Relaxed crystal structures

LiSn (P2/m), relaxed in r2SCAN:
{"group": "P2/m", "cell": {"a": 5.201, "b": 3.174, "c": 7.737, "beta": 104.9}, "sites": [["Sn", "1a", 0, 0, 0], ["Sn", "2m", 0.2331, 0, 0.6598], ["Li", "1e", 0.5, 0.5, 0], ["Li", "2n", 0.2757, 0.5, 0.3271]]}

LiCu2Ge (Fm-3m), relaxed in r2SCAN:
{"group": "Fm-3m", "cell": {"a": 5.834}, "sites": [["Ge", "4a", 0, 0, 0], ["Li", "4b", 0.5, 0.5, 0.5], ["Cu", "8c", 0.25, 0.25, 0.25]]}

LiCu2Si (Fm-3m), relaxed in r2SCAN:
{"group": "Fm-3m", "cell": {"a": 5.701}, "sites": [["Si", "4a", 0, 0, 0], ["Li", "4b", 0.5, 0.5, 0.5], ["Cu", "8c", 0.25, 0.25, 0.25]]}

Cu3Si (Fm-3m), relaxed in r2SCAN:
{"group": "Fm-3m", "cell": {"a": 5.718}, "sites": [["Si", "4a", 0, 0, 0], ["Cu", "4b", 0.5, 0.5, 0.5], ["Cu", "8c", 0.25, 0.25, 0.25]]}

Cu3Ge (Fm-3m), relaxed in r2SCAN:
{"group": "Fm-3m", "cell": {"a": 5.841}, "sites": [["Ge", "4a", 0, 0, 0], ["Cu", "4b", 0.5, 0.5, 0.5], ["Cu", "8c", 0.25, 0.25, 0.25]]}

LiCo2Ge4 (R-3m), relaxed in r2SCAN:
{"group": "R-3m", "cell": {"a": 4.056, "c": 19.794}, "sites": [["Li", "3a", 0, 0, 0], ["Co", "6c", 0, 0, 0.2512], ["Ge", "6c", 0, 0, 0.1294], ["Ge", "6c", 0, 0, 0.3815]]}

LiCu5Si2 (R-3m), relaxed in r2SCAN:
{"group": "R-3m", "cell": {"a": 4.04, "c": 19.757}, "sites": [["Li", "3a", 0, 0, 0], ["Cu", "3b", 0, 0, 0.5], ["Si", "6c", 0, 0, 0.251], ["Cu", "6c", 0, 0, 0.1248], ["Cu", "6c", 0, 0, 0.375]]}

LiCu5Si2 (Pmm2), relaxed in r2SCAN:
{"group": "Pmm2", "cell": {"a": 5.313, "b": 4.084, "c": 4.311}, "sites": [["Li", "1a", 0, 0, 0], ["Si", "1c", 0.5, 0, 0.0126], ["Cu", "2e", 0.2485, 0, 0.4997], ["Si", "1b", 0, 0.5, 0.6081], ["Cu", "1d", 0.5, 0.5, 0.65], ["Cu", "2f", 0.2513, 0.5, 0.1336]]}

LiCo2Ge (Fm-3m), relaxed in r2SCAN:
{"group": "Fm-3m", "cell": {"a": 5.54}, "sites": [["Ge", "4a", 0, 0, 0], ["Li", "4b", 0.5, 0.5, 0.5], ["Co", "8c", 0.25, 0.25, 0.25]]}

LiCu5Si2 (P4/mmm), relaxed in r2SCAN:
{"group": "P4/mmm", "cell": {"a": 4.035, "c": 5.704}, "sites": [["Li", "1a", 0, 0, 0], ["Si", "1c", 0.5, 0.5, 0], ["Si", "1b", 0, 0, 0.5], ["Cu", "1d", 0.5, 0.5, 0.5], ["Cu", "4i", 0, 0.5, 0.2458]]}

LiCu5Si2 (P4/mmm), relaxed in PBEsol:
{"group": "P4/mmm", "cell": {"a": 4.017, "c": 5.703}, "sites": [["Li", "1a", 0, 0, 0], ["Si", "1c", 0.5, 0.5, 0], ["Si", "1b", 0, 0, 0.5], ["Cu", "1d", 0.5, 0.5, 0.5], ["Cu", "4i", 0, 0.5, 0.2451]]}

LiCu5Si2 (P21/m), relaxed in r2SCAN:
{"group": "P2_1/m", "cell": {"a": 6.813, "b": 4.093, "c": 6.839, "beta": 100.97}, "sites": [["Li", "2e", 0.0295, 0.25, 0.2841], ["Cu", "2e", 0.1667, 0.25, 0.6529], ["Cu", "2e", 0.4072, 0.25, 0.4129], ["Cu", "2e", 0.552, 0.25, 0.7951], ["Cu", "2e", 0.6537, 0.25, 0.1663], ["Cu", "2e", 0.9142, 0.25, 0.9095], ["Si", "2e", 0.2734, 0.25, 0.0157], ["Si", "2e", 0.778, 0.25, 0.5333]]}

LiCu5Si2 (Amm2), relaxed in r2SCAN:
{"group": "Amm2", "cell": {"a": 4.076, "b": 5.225, "c": 8.778}, "sites": [["Si", "2a", 0, 0, 0], ["Li", "2a", 0, 0, 0.5078], ["Cu", "4d", 0, 0.242, 0.2529], ["Si", "2b", 0.5, 0, 0.3272], ["Cu", "2b", 0.5, 0, 0.8264], ["Cu", "4e", 0.5, 0.252, 0.5758]]}
